Relaxed structures from a DFT study of C on Si's site next to F on C's site in SiC (P63mc)

They can include metastable forms and reference structures, such as a clean host or a free molecule. Learned potentials proposed many of the starting structures, and made any amorphous part.

A periodic cell (C200FSi199, net moment 1 μB), relaxed in HSE06:
400
Lattice="15.3642 0 0 -7.6821 13.3058 0 0 0 20.1129" pbc="T T T"
Si 9.218 0 0
Si -1.537 2.664 -0.001
Si 1.536 2.666 -0.001
Si 4.609 2.664 -0.001
Si 7.682 2.661 0
Si 10.755 2.661 0
Si -3.074 5.324 0.002
Si -0.001 5.326 0.003
Si 3.073 5.326 0.003
Si 6.146 5.324 0.002
Si -1.54 7.984 0.005
Si 1.536 7.985 0.005
Si 4.612 7.984 0.005
Si -0.001 10.645 0.001
Si 3.073 10.645 0.001
C -0.001 0.007 1.877
C 3.074 0.007 1.877
C 6.144 0.002 1.884
C 9.218 0 1.887
C 12.293 0.002 1.884
C -1.537 2.666 1.886
C 1.536 2.67 1.885
C 4.609 2.666 1.886
C 7.681 2.66 1.886
C 10.755 2.66 1.886
C -3.075 5.326 1.892
C -0.002 5.33 1.89
C 3.074 5.33 1.89
C 6.147 5.326 1.892
C 9.218 5.319 1.883
C -1.545 7.987 1.897
C 1.536 7.988 1.894
C 4.617 7.987 1.897
C 7.683 7.969 1.858
C 10.754 7.969 1.858
C -0.002 10.647 1.89
C 3.074 10.647 1.89
C 9.218 10.642 1.87
C -3.064 10.652 1.86
C 6.136 10.652 1.86
Si -4.583 9.738 2.45
Si 7.655 9.738 2.45
Si 0.001 1.783 2.513
Si 3.072 1.783 2.513
Si 6.144 1.776 2.515
Si 9.218 1.774 2.516
Si 12.293 1.776 2.515
Si -1.537 4.441 2.518
Si 1.536 4.446 2.517
Si 4.61 4.441 2.518
Si 7.682 4.433 2.516
Si 10.755 4.433 2.516
Si -3.084 7.099 2.529
Si -0.004 7.105 2.524
Si 3.077 7.105 2.524
Si 6.157 7.099 2.529
Si 9.218 7.093 2.504
Si -1.541 9.764 2.52
Si 1.536 9.763 2.521
Si 4.613 9.764 2.52
Si -6.146 12.433 2.484
Si -3.076 12.421 2.508
Si -0.002 12.421 2.516
Si 3.074 12.421 2.516
Si 6.148 12.421 2.508
C -4.583 9.729 4.312
C 7.655 9.729 4.312
C 0.005 1.783 4.405
C 3.067 1.783 4.405
C 6.14 1.775 4.407
C 9.218 1.772 4.407
C 12.296 1.775 4.407
C -1.538 4.445 4.409
C 4.611 4.445 4.409
C 7.681 4.43 4.407
C 10.755 4.43 4.407
C 1.536 4.455 4.409
C -3.102 7.107 4.439
C -0.011 7.115 4.418
C 3.084 7.115 4.418
C 6.174 7.107 4.439
C 9.218 7.084 4.396
C -1.557 9.772 4.418
C 1.536 9.77 4.414
C 4.629 9.772 4.418
C -6.146 12.413 4.394
C -3.084 12.423 4.402
C -0.005 12.423 4.408
C 3.077 12.423 4.408
C 6.156 12.423 4.402
Si 9.218 10.592 4.703
Si 0.001 0.01 5.03
Si 3.071 0.01 5.03
Si 6.137 0.001 5.028
Si 12.299 0.001 5.028
Si -1.536 2.67 5.03
Si 1.536 2.681 5.029
Si 4.608 2.67 5.03
Si 7.68 2.656 5.03
Si 10.757 2.656 5.03
Si -0.005 5.339 5.033
Si 3.077 5.339 5.033
Si 6.153 5.324 5.037
Si 9.218 5.309 5.031
Si 12.283 5.324 5.037
Si -1.561 7.998 5.042
Si 1.536 7.997 5.035
Si 4.634 7.998 5.042
Si -3.111 10.653 5.028
Si -0.011 10.651 5.032
Si 3.084 10.651 5.032
Si 6.184 10.653 5.028
Si 1.536 13.304 5.028
Si 7.73 7.99 5.066
Si 10.706 7.99 5.066
F 9.218 10.214 6.272
C 0.009 0.065 6.91
C 3.063 0.065 6.91
C 7.678 2.646 6.915
C 10.759 2.646 6.915
C -1.538 2.681 6.915
C 1.536 2.712 6.914
C 4.611 2.681 6.915
C 6.156 5.325 6.92
C 9.218 5.284 6.914
C 12.28 5.325 6.92
C -0.011 5.353 6.918
C 3.083 5.353 6.918
C -1.607 8.009 6.926
C 1.536 8.003 6.92
C 4.679 8.009 6.926
C -3.224 10.67 6.922
C -0.033 10.651 6.917
C 3.106 10.651 6.917
C 6.296 10.67 6.922
C -1.555 13.304 6.913
C 1.536 13.299 6.914
C 4.628 13.304 6.913
C 7.87 7.989 7.009
C 10.566 7.989 7.009
Si 1.536 0.949 7.54
Si 4.605 0.908 7.544
Si 7.675 0.873 7.543
Si 10.762 0.873 7.543
Si 13.831 0.908 7.544
Si 6.15 3.55 7.546
Si 9.218 3.522 7.544
Si 12.287 3.55 7.546
Si -0.007 3.578 7.545
Si 3.079 3.578 7.545
Si -1.56 6.227 7.547
Si 1.536 6.228 7.545
Si 4.632 6.227 7.547
Si -0.03 8.879 7.545
Si 3.103 8.879 7.545
Si -1.607 11.53 7.542
Si 1.536 11.527 7.543
Si 4.679 11.53 7.542
Si 7.708 6.183 7.56
Si 10.729 6.183 7.56
Si -3.188 8.893 7.566
Si 6.261 8.893 7.566
Si -4.771 11.647 7.632
Si 7.843 11.647 7.632
C 9.218 8.318 7.729
C 9.218 8.762 9.229
C 1.536 0.9 9.436
C 4.604 0.891 9.436
C 7.678 0.877 9.435
C 10.758 0.877 9.435
C 13.832 0.891 9.436
C 6.144 3.54 9.438
C 9.218 3.531 9.436
C 12.292 3.54 9.438
C -0.002 3.557 9.437
C 3.074 3.557 9.437
C -1.543 6.212 9.438
C 1.536 6.215 9.436
C 4.616 6.212 9.438
C 7.679 6.178 9.443
C 10.758 6.178 9.443
C -3.09 8.875 9.448
C -0.007 8.871 9.435
C 3.079 8.871 9.435
C 6.162 8.875 9.448
C -1.55 11.528 9.433
C 1.536 11.526 9.434
C 4.622 11.528 9.433
C -4.602 11.548 9.489
C 7.674 11.548 9.489
Si 7.687 7.955 10.035
Si 10.749 7.955 10.035
Si 9.218 10.609 9.984
Si 0.003 0.014 10.076
Si 3.069 0.014 10.076
Si -1.534 2.662 10.059
Si 1.536 2.673 10.058
Si 4.606 2.662 10.059
Si 7.68 2.651 10.057
Si 10.757 2.651 10.057
Si -0.002 5.33 10.057
Si 3.074 5.33 10.057
Si 6.143 5.31 10.061
Si 9.218 5.303 10.064
Si 12.293 5.31 10.061
Si -1.546 7.987 10.055
Si 1.536 7.988 10.053
Si 4.618 7.987 10.055
Si -3.077 10.647 10.072
Si -0.006 10.645 10.051
Si 3.079 10.645 10.051
Si 6.149 10.647 10.072
Si -1.544 13.302 10.055
Si 1.536 13.299 10.055
Si 4.617 13.302 10.055
C -1.534 2.66 11.945
C 1.536 2.666 11.945
C 4.606 2.66 11.945
C 7.68 2.654 11.943
C 10.756 2.654 11.943
C -0.001 5.325 11.943
C 3.073 5.325 11.943
C 6.144 5.315 11.945
C 9.218 5.31 11.947
C 12.293 5.315 11.945
C -1.54 7.983 11.941
C 1.536 7.985 11.94
C 4.612 7.983 11.941
C 7.691 7.975 11.926
C 10.745 7.975 11.926
C -0.003 10.644 11.939
C 3.075 10.644 11.939
C 9.218 10.604 11.901
C -1.54 13.303 11.942
C 1.536 13.302 11.941
C 4.612 13.303 11.942
C 0.003 0.003 11.954
C 3.07 0.003 11.954
C -3.073 10.64 11.953
C 6.145 10.64 11.953
Si 0.003 1.776 12.578
Si 3.069 1.776 12.578
Si 6.143 1.771 12.571
Si 9.218 1.769 12.571
Si 12.294 1.771 12.571
Si -1.534 4.434 12.573
Si 1.536 4.439 12.572
Si 4.606 4.434 12.573
Si 7.68 4.428 12.573
Si 10.756 4.428 12.573
Si -3.076 7.092 12.563
Si -0.001 7.098 12.57
Si 3.073 7.098 12.57
Si 6.148 7.092 12.563
Si 9.218 7.086 12.566
Si -4.612 9.745 12.561
Si 7.684 9.745 12.561
Si -1.537 9.755 12.573
Si 1.536 9.759 12.567
Si 4.609 9.755 12.573
Si -6.146 12.398 12.55
Si -3.075 12.416 12.573
Si -0.002 12.417 12.57
Si 3.074 12.417 12.57
Si 6.147 12.416 12.573
C -6.146 12.407 14.449
C 0.002 1.774 14.467
C 3.071 1.774 14.467
C 6.144 1.772 14.463
C 9.218 1.771 14.464
C 12.293 1.772 14.463
C -1.535 4.434 14.464
C 1.536 4.437 14.465
C 4.607 4.434 14.464
C 7.68 4.431 14.463
C 10.756 4.431 14.463
C -3.074 7.094 14.457
C 0 7.096 14.462
C 3.072 7.096 14.462
C 6.147 7.094 14.457
C 9.218 7.091 14.458
C -4.61 9.752 14.455
C -1.535 9.755 14.464
C 1.536 9.757 14.46
C 4.607 9.755 14.464
C 7.682 9.752 14.455
C -3.073 12.417 14.463
C -0.001 12.417 14.462
C 3.073 12.417 14.462
C 6.145 12.417 14.463
Si -1.536 2.66 15.085
Si 1.536 2.663 15.087
Si 4.608 2.66 15.085
Si 7.681 2.658 15.084
Si 10.756 2.658 15.084
Si -3.072 5.32 15.081
Si 0 5.323 15.085
Si 3.072 5.323 15.085
Si 6.144 5.32 15.081
Si 9.218 5.318 15.08
Si -1.537 7.982 15.081
Si 1.536 7.984 15.084
Si 4.609 7.982 15.081
Si 7.682 7.979 15.078
Si 10.754 7.979 15.078
Si -3.074 10.641 15.079
Si 0 10.643 15.083
Si 3.072 10.643 15.083
Si 6.146 10.641 15.079
Si 9.218 10.638 15.076
Si -7.68 13.302 15.077
Si -4.612 13.302 15.077
Si -1.537 13.304 15.083
Si 1.536 13.303 15.084
Si 4.61 13.304 15.083
C 0.001 0 16.964
C 3.071 0 16.964
C 6.145 0 16.968
C 12.291 0 16.968
C -1.536 2.662 16.971
C 1.536 2.664 16.972
C 4.609 2.662 16.971
C 7.681 2.659 16.971
C 10.755 2.659 16.971
C -3.072 5.321 16.968
C 0 5.324 16.972
C 3.072 5.324 16.972
C 6.144 5.321 16.968
C 9.218 5.319 16.965
C -1.536 7.982 16.968
C 1.536 7.984 16.972
C 4.609 7.982 16.968
C 7.681 7.98 16.965
C 10.755 7.98 16.965
C -3.073 10.643 16.965
C 0.001 10.643 16.97
C 3.071 10.643 16.97
C 6.145 10.643 16.965
C 9.218 10.642 16.963
C 1.536 13.304 16.971
Si 1.536 0.888 17.595
Si 4.609 0.887 17.595
Si 7.682 0.886 17.599
Si 10.755 0.886 17.599
Si 13.828 0.887 17.595
Si 6.145 3.548 17.599
Si 9.218 3.546 17.597
Si 12.291 3.548 17.599
Si -0.001 3.55 17.6
Si 3.073 3.55 17.6
Si -1.537 6.21 17.6
Si 1.536 6.211 17.602
Si 4.61 6.21 17.6
Si 7.682 6.205 17.592
Si 10.755 6.205 17.592
Si -3.072 8.869 17.593
Si -0.001 8.87 17.601
Si 3.073 8.87 17.601
Si 6.145 8.869 17.593
Si 9.218 8.868 17.589
Si -4.61 11.532 17.59
Si -1.535 11.532 17.593
Si 1.536 11.53 17.6
Si 4.607 11.532 17.593
Si 7.682 11.532 17.59
C 1.536 0.891 19.487
C 4.61 0.889 19.487
C 7.682 0.887 19.491
C 10.754 0.887 19.491
C 13.827 0.889 19.487
C 6.146 3.55 19.493
C 9.218 3.546 19.49
C 12.291 3.55 19.493
C -0.001 3.552 19.493
C 3.073 3.552 19.493
C -1.538 6.211 19.494
C 1.536 6.212 19.495
C 4.61 6.211 19.494
C 7.682 6.203 19.482
C 10.754 6.203 19.482
C -3.073 8.87 19.484
C -0.002 8.87 19.495
C 3.074 8.87 19.495
C 6.145 8.87 19.484
C 9.218 8.868 19.48
C -4.609 11.534 19.481
C -1.532 11.534 19.483
C 1.536 11.531 19.493
C 4.605 11.534 19.483
C 7.681 11.534 19.481
Si -0.001 0.004 20.103
Si 3.073 0.004 20.103
Si 6.146 0.001 20.109
Si 12.291 0.001 20.109
Si 9.218 5.319 20.108
Si 7.681 7.975 20.093
Si 10.755 7.975 20.093
Si -6.146 10.646 20.093
Si -3.067 10.649 20.094
Si 6.139 10.649 20.094

A periodic cell (C200FSi199, charge +2, net moment 1 μB), relaxed in DD-r2SCAN (15.1% exact exchange):
400
Lattice="15.3472 0 0 -7.6736 13.2911 0 0 0 20.0951" pbc="T T T"
Si 0 0.005 0.002
Si 6.138 0.005 0.002
Si 9.208 0.005 0
Si 12.278 0.005 0
Si -1.534 2.658 0.003
Si 7.672 2.658 0.003
Si 10.743 2.659 0.002
C 0.003 0.009 1.894
C 3.069 0.002 1.886
C 6.135 0.009 1.894
C 9.206 0.008 1.888
C 12.279 0.008 1.888
C -1.528 2.661 1.896
C 1.537 2.656 1.882
C 4.601 2.656 1.882
C 7.666 2.661 1.896
C 10.743 2.662 1.891
C -3.069 5.319 1.887
C -0.004 5.322 1.882
C 3.069 5.325 1.91
C 6.143 5.322 1.882
C 9.207 5.319 1.887
C -4.604 7.977 1.884
C -1.535 7.979 1.882
C 1.528 7.99 1.874
C 4.611 7.99 1.874
C 7.674 7.979 1.882
C -6.138 10.636 1.884
C -3.07 10.636 1.884
C -0.003 10.642 1.884
C 3.069 10.643 1.883
C 6.141 10.642 1.884
Si 0.007 1.776 2.53
Si 3.069 1.768 2.511
Si 6.131 1.776 2.53
Si 9.206 1.778 2.519
Si 12.28 1.778 2.519
Si -1.54 4.432 2.513
Si 1.508 4.415 2.47
Si 4.631 4.415 2.47
Si 7.678 4.432 2.513
Si 10.743 4.434 2.513
Si -3.071 7.092 2.509
Si -0.005 7.098 2.501
Si 3.069 7.138 2.458
Si 6.144 7.098 2.501
Si 9.209 7.092 2.509
Si -4.604 9.749 2.511
Si -1.536 9.753 2.509
Si 1.532 9.766 2.505
Si 4.607 9.766 2.505
Si 7.675 9.753 2.509
Si -6.139 12.406 2.514
Si -3.07 12.406 2.514
Si -0.002 12.415 2.514
Si 3.069 12.417 2.513
Si 6.14 12.415 2.514
C 0.032 1.792 4.441
C 3.069 1.765 4.403
C 6.107 1.792 4.441
C 9.198 1.785 4.413
C 12.287 1.785 4.413
C -1.524 4.438 4.409
C 1.53 4.427 4.405
C 4.608 4.427 4.405
C 7.662 4.438 4.409
C 10.743 4.436 4.406
C -3.068 7.091 4.402
C 0.003 7.096 4.398
C 3.069 7.128 4.385
C 6.136 7.096 4.398
C 9.206 7.091 4.402
C -4.604 9.747 4.403
C -1.533 9.751 4.402
C 1.534 9.761 4.4
C 4.604 9.761 4.4
C 7.672 9.751 4.402
C -6.139 12.404 4.405
C -3.07 12.404 4.405
C -0.005 12.419 4.406
C 3.069 12.419 4.406
C 6.143 12.419 4.406
Si 3.069 5.336 4.559
Si 0.009 0.004 5.033
Si 6.129 0.004 5.033
Si 9.204 0.012 5.028
Si 12.281 0.012 5.028
Si -1.518 2.666 5.037
Si 7.656 2.666 5.037
Si 10.743 2.665 5.029
Si -3.069 5.321 5.022
Si -0.003 5.334 5.013
Si 6.142 5.334 5.013
Si 9.207 5.321 5.022
Si -4.604 7.976 5.022
Si -1.541 7.983 5.019
Si 1.515 8 5.008
Si 4.623 8 5.008
Si 7.679 7.983 5.019
Si -6.138 10.632 5.024
Si -3.071 10.632 5.024
Si -0.006 10.648 5.021
Si 6.145 10.648 5.021
Si 3.069 10.651 5.022
Si -4.604 13.276 5.028
Si 1.586 2.654 5.079
Si 4.552 2.654 5.079
C 0.01 0.005 6.913
C 6.128 0.005 6.913
C 9.202 0.015 6.911
C 12.283 0.015 6.911
C -1.48 2.67 6.919
C 7.618 2.67 6.919
C 10.743 2.666 6.912
C -3.058 5.314 6.906
C 0.053 5.316 6.9
C 6.085 5.316 6.899
C 9.196 5.314 6.906
C -1.529 7.973 6.906
C 1.538 8.005 6.897
C 4.6 8.005 6.897
C 7.667 7.973 6.906
C 10.743 7.968 6.907
C -3.068 10.624 6.909
C -0.002 10.648 6.905
C 6.14 10.648 6.905
C 9.206 10.624 6.909
C 3.069 10.652 6.907
C -4.604 13.265 6.91
C 1.718 2.687 7.004
C 4.42 2.687 7.004
F 3.069 5.683 7.025
Si 7.659 0.891 7.544
Si 10.743 0.894 7.542
Si 13.826 0.891 7.544
Si 9.189 3.543 7.544
Si 12.296 3.543 7.544
Si -1.538 6.206 7.543
Si 7.676 6.206 7.543
Si 10.743 6.199 7.54
Si -3.073 8.856 7.539
Si -0.02 8.891 7.54
Si 3.069 8.899 7.546
Si 6.158 8.891 7.54
Si 9.211 8.856 7.539
Si -4.604 11.499 7.542
Si -1.543 11.521 7.543
Si 1.531 11.537 7.541
Si 4.608 11.537 7.541
Si 7.682 11.521 7.543
Si 1.557 0.859 7.558
Si 4.582 0.859 7.558
Si 0.08 3.54 7.568
Si 6.058 3.54 7.568
Si 1.401 6.328 7.595
Si 4.737 6.328 7.595
C 3.069 3.081 7.692
C 3.069 3.443 9.222
C 1.532 0.855 9.434
C 4.606 0.855 9.434
C 7.669 0.883 9.43
C 10.743 0.886 9.429
C 13.816 0.883 9.43
C 0.009 3.54 9.438
C 6.129 3.54 9.438
C 9.204 3.541 9.428
C 12.282 3.541 9.428
C -1.529 6.196 9.425
C 1.536 6.2 9.407
C 4.602 6.2 9.407
C 7.668 6.196 9.425
C 10.743 6.196 9.426
C -3.068 8.851 9.427
C 0.003 8.857 9.425
C 3.069 8.865 9.426
C 6.136 8.857 9.425
C 9.206 8.851 9.427
C -4.604 11.503 9.429
C -1.534 11.508 9.429
C 1.533 11.52 9.428
C 4.605 11.52 9.428
C 7.672 11.508 9.429
Si 1.537 2.625 10.028
Si 4.601 2.625 10.028
Si 3.069 5.257 9.96
Si 9.208 0.002 10.053
Si 12.278 0.002 10.053
Si 7.673 2.652 10.053
Si 10.743 2.656 10.051
Si 13.812 2.652 10.053
Si -0.009 5.302 10.06
Si 6.147 5.302 10.06
Si 9.21 5.31 10.052
Si 12.276 5.31 10.052
Si -1.536 7.971 10.053
Si 1.538 7.988 10.059
Si 4.6 7.988 10.059
Si 7.674 7.971 10.053
Si 10.743 7.968 10.052
Si -3.069 10.623 10.054
Si 0.001 10.633 10.054
Si 3.069 10.644 10.054
Si 6.137 10.633 10.054
Si 9.207 10.623 10.054
Si -4.604 13.269 10.061
Si -1.531 13.276 10.056
Si 7.67 13.276 10.056
C 1.545 2.65 11.911
C 4.594 2.65 11.911
C -1.533 2.655 11.931
C 7.671 2.655 11.931
C 10.743 2.656 11.932
C -3.068 5.313 11.931
C 0.003 5.313 11.929
C 3.069 5.282 11.863
C 6.135 5.313 11.929
C 9.207 5.313 11.931
C -1.534 7.97 11.931
C 1.535 7.966 11.927
C 4.603 7.966 11.927
C 7.672 7.97 11.931
C 10.743 7.969 11.932
C -3.069 10.625 11.934
C 0.002 10.627 11.933
C 3.069 10.63 11.932
C 6.137 10.627 11.933
C 9.207 10.625 11.934
C -4.604 13.279 11.937
C -1.534 13.283 11.935
C 1.534 13.289 11.933
C 4.604 13.289 11.933
C 7.673 13.283 11.935
Si 1.537 4.416 12.544
Si 4.602 4.416 12.544
Si 3.069 7.068 12.535
Si 0.002 1.765 12.555
Si 3.069 1.76 12.558
Si 6.137 1.765 12.555
Si 9.208 1.769 12.563
Si 12.277 1.769 12.563
Si -1.536 4.425 12.562
Si 7.674 4.425 12.562
Si 10.743 4.427 12.563
Si -3.07 7.085 12.563
Si -0.002 7.084 12.562
Si 6.14 7.084 12.562
Si 9.209 7.085 12.563
Si -4.604 9.741 12.564
Si -1.534 9.743 12.564
Si 1.536 9.744 12.563
Si 4.602 9.744 12.563
Si 7.673 9.743 12.564
Si -6.14 12.396 12.566
Si -3.068 12.396 12.566
Si 0.002 12.401 12.565
Si 3.069 12.405 12.564
Si 6.137 12.401 12.565
C 0.003 1.77 14.445
C 3.069 1.767 14.446
C 6.136 1.77 14.445
C -1.534 4.428 14.449
C 1.538 4.426 14.435
C 4.601 4.426 14.435
C 7.672 4.428 14.449
C 0 7.085 14.447
C 3.069 7.075 14.429
C 6.138 7.085 14.447
C 1.536 9.742 14.449
C 4.603 9.742 14.449
C 9.208 1.771 14.451
C 12.278 1.771 14.451
C 10.743 4.429 14.451
C -3.069 7.086 14.451
C 9.208 7.086 14.451
C -4.604 9.743 14.452
C -1.534 9.744 14.451
C 7.672 9.744 14.451
C -6.14 12.401 14.453
C -3.069 12.401 14.453
C 0.001 12.402 14.452
C 3.069 12.403 14.452
C 6.138 12.402 14.452
Si 9.208 -0.001 15.073
Si 12.277 -0.001 15.073
Si -1.534 2.656 15.07
Si 1.536 2.654 15.066
Si 4.602 2.654 15.066
Si 7.672 2.656 15.07
Si 10.743 2.657 15.073
Si -3.07 5.314 15.072
Si 0.002 5.313 15.066
Si 3.069 5.31 15.063
Si 6.137 5.313 15.066
Si 9.208 5.314 15.072
Si -1.535 7.972 15.071
Si 1.536 7.969 15.063
Si 4.602 7.969 15.063
Si 7.674 7.972 15.071
Si 10.743 7.972 15.073
Si -3.07 10.629 15.073
Si 0 10.631 15.072
Si 3.069 10.631 15.071
Si 6.138 10.631 15.072
Si 9.208 10.629 15.073
Si -4.604 13.286 15.071
Si -1.535 13.288 15.071
Si 7.674 13.288 15.071
C 3.069 5.315 16.95
C 1.536 7.973 16.95
C 4.602 7.973 16.95
C -0.001 0.001 16.955
C 3.069 -0.001 16.955
C 6.139 0.001 16.955
C 9.208 0.001 16.957
C 12.278 0.001 16.957
C -1.534 2.658 16.955
C 1.535 2.658 16.953
C 4.603 2.658 16.953
C 7.673 2.658 16.955
C 10.743 2.658 16.958
C -3.069 5.315 16.956
C 0.002 5.315 16.952
C 6.137 5.315 16.952
C 9.208 5.315 16.956
C -4.604 7.973 16.956
C -1.535 7.974 16.954
C 7.673 7.974 16.954
C -6.14 10.632 16.957
C -3.069 10.632 16.957
C 0 10.633 16.955
C 3.069 10.634 16.955
C 6.138 10.633 16.955
Si 1.534 0.885 17.58
Si 4.604 0.885 17.58
Si 7.673 0.886 17.584
Si 10.743 0.887 17.585
Si 13.813 0.886 17.584
Si -0.001 3.543 17.579
Si 3.069 3.544 17.578
Si 6.139 3.543 17.579
Si 9.207 3.543 17.585
Si 12.278 3.543 17.585
Si -1.535 6.202 17.579
Si 1.535 6.202 17.576
Si 4.603 6.202 17.576
Si 7.674 6.202 17.579
Si 10.743 6.202 17.583
Si -3.07 8.86 17.582
Si -0.001 8.862 17.577
Si 3.069 8.863 17.576
Si 6.139 8.862 17.577
Si 9.208 8.86 17.582
Si -4.604 11.518 17.583
Si -1.535 11.52 17.583
Si 1.534 11.521 17.583
Si 4.604 11.521 17.583
Si 7.674 11.52 17.583
C 1.535 0.887 19.474
C 4.603 0.887 19.474
C 7.672 0.889 19.478
C 10.743 0.889 19.477
C 13.813 0.889 19.478
C 0 3.546 19.474
C 3.069 3.548 19.477
C 6.138 3.546 19.474
C 9.206 3.544 19.479
C 12.279 3.544 19.479
C -1.535 6.205 19.473
C 1.535 6.206 19.475
C 4.603 6.206 19.475
C 7.674 6.205 19.473
C 10.743 6.203 19.476
C -3.07 8.863 19.474
C -0.002 8.865 19.47
C 3.069 8.866 19.47
C 6.141 8.865 19.47
C 9.208 8.863 19.474
C -4.604 11.521 19.475
C -1.536 11.524 19.476
C 1.534 11.523 19.475
C 4.604 11.523 19.475
C 7.674 11.524 19.476
Si 3.069 0 20.092
Si 1.533 2.656 20.084
Si 4.606 2.656 20.084
Si -3.07 5.317 20.093
Si -0.004 5.318 20.083
Si 3.069 5.32 20.08
Si 6.143 5.318 20.083
Si 9.209 5.317 20.093
Si -4.604 7.976 20.092
Si -1.537 7.978 20.088
Si 1.531 7.985 20.078
Si 4.607 7.985 20.078
Si 7.675 7.978 20.088
Si -6.139 10.635 20.093
Si -3.07 10.635 20.093
Si -0.001 10.639 20.091
Si 3.069 10.641 20.09
Si 6.14 10.639 20.091
